Relaxed point defects in Sr4CoTaO8 (Cmmm)

Each is one defect in a periodic cell, named by the atoms that it adds and removes. Nearby atoms may have rearranged, and its site needn't be the most stable one. Unless it was free, the lattice is the bulk crystal's, which may come from another functional.

One O vacancy (Co6O47Sr24Ta6), relaxed in r2SCAN+U:
83
Lattice="0 0 10.8896 8.1924 6.3307 -5.4448 -16.3848 0 0" pbc="T T T"
O -5.512 4.337 -2.769
O 5.512 4.337 -2.769
Sr -8.192 4.525 -2.834
O 0 4.304 -2.712
Sr -2.746 4.515 -2.737
Sr 2.746 4.515 -2.737
O -4.077 6.304 -1.342
O -1.381 6.325 -1.349
O 1.381 6.325 -1.349
O 4.077 6.304 -1.342
Co -10.918 0.001 0
Co -5.467 0.001 0
Co 0 0.232 0
Sr -13.497 1.887 0
Sr -8.192 1.915 0
Sr -2.887 1.887 0
O -10.911 2.014 0
O -5.473 2.014 0
O -2.698 4.321 0
O 2.698 4.321 0
O -8.192 4.357 0
Sr -5.512 4.484 0
Sr 5.512 4.484 0
Sr 0 4.556 0
Co -2.733 6.317 0
Co 2.733 6.317 0
O -12.263 0.013 1.347
O -9.574 0 1.341
O -6.811 0 1.341
O -4.122 0.013 1.347
O -4.077 6.304 1.342
O -1.381 6.325 1.349
O 1.381 6.325 1.349
O 4.077 6.304 1.342
O -15.028 0.163 1.352
O -1.357 0.163 1.352
Ta -13.658 0.031 2.714
Ta -8.192 0.008 2.707
Ta -2.727 0.031 2.714
O -8.192 2.017 2.71
O 0 4.304 2.712
Sr -2.746 4.515 2.737
Sr 2.746 4.515 2.737
Sr -10.91 1.843 2.753
Sr -5.475 1.843 2.753
O -13.591 2.054 2.77
O -2.794 2.054 2.77
O -5.512 4.337 2.769
O 5.512 4.337 2.769
Sr -8.192 4.525 2.834
Sr 0 1.835 2.871
O -15.035 0.015 4.103
O -1.35 0.015 4.103
Co 0 0.001 5.445
Sr -8.192 1.824 5.445
Sr -13.591 1.9 5.445
Sr -2.794 1.9 5.445
O -10.939 1.984 5.445
O -5.446 1.984 5.445
O 0 2.013 5.445
O -8.192 4.157 5.445
O -2.726 4.353 5.445
O 2.726 4.353 5.445
Sr -5.562 4.469 5.445
Sr 0 4.471 5.445
Sr 5.562 4.469 5.445
O -15.035 0.015 6.786
O -1.35 0.015 6.786
Sr 0 1.835 8.019
Sr -10.91 1.843 8.136
Sr -5.475 1.843 8.136
O -13.591 2.054 8.12
O -2.794 2.054 8.12
Ta -13.658 0.031 8.175
Ta -8.192 0.008 8.183
Ta -2.727 0.031 8.175
O -8.192 2.017 8.18
O -12.263 0.013 9.543
O -9.574 0 9.549
O -6.811 0 9.549
O -4.122 0.013 9.543
O -15.028 0.163 9.537
O -1.357 0.163 9.537
